Relaxed structures from a DFT study of CoO (R3m)

They can include metastable forms and reference structures, such as a clean host or a free molecule. Learned potentials proposed many of the starting structures, and made any amorphous part.

A crystal (CoO, net moment 5.8 μB), relaxed in rev-vdW-DF2:
{"group": "P6_3mc", "cell": {"a": 3.171, "c": 5.229}, "sites": [["Co", "2b", "1/3", "2/3", 0.001], ["O", "2b", "1/3", "2/3", 0.3741]]}

A crystal (CoO), relaxed in rev-vdW-DF2:
{"group": "P6_3mc", "cell": {"a": 3.119, "c": 5.289}, "sites": [["Co", "2b", "1/3", "2/3", 0.0089], ["O", "2b", "1/3", "2/3", 0.3662]]}

A crystal (CoO, net moment 5.4 μB), relaxed in rev-vdW-DF2:
{"group": "R3m", "cell": {"a": 3.157, "c": 7.726}, "sites": [["Co", "3a", 0, 0, 0.9999], ["O", "3a", 0, 0, 0.2501]]}

A crystal (CoO), relaxed in rev-vdW-DF2:
{"group": "R3m", "cell": {"a": 3.179, "c": 7.577}, "sites": [["Co", "3a", 0, 0, 0.9988], ["O", "3a", 0, 0, 0.7511]]}

A crystal (CoO, net moment 5.5 μB), relaxed in rev-vdW-DF2:
{"group": "R-3m", "cell": {"a": 2.841, "c": 7.907}, "sites": [["Co", "3a", 0, 0, 0], ["O", "3b", 0, 0, 0.5]]}

A crystal (CoO), relaxed in rev-vdW-DF2:
{"group": "R-3m", "cell": {"a": 2.797, "c": 7.994}, "sites": [["Co", "3a", 0, 0, 0], ["O", "3b", 0, 0, 0.5]]}
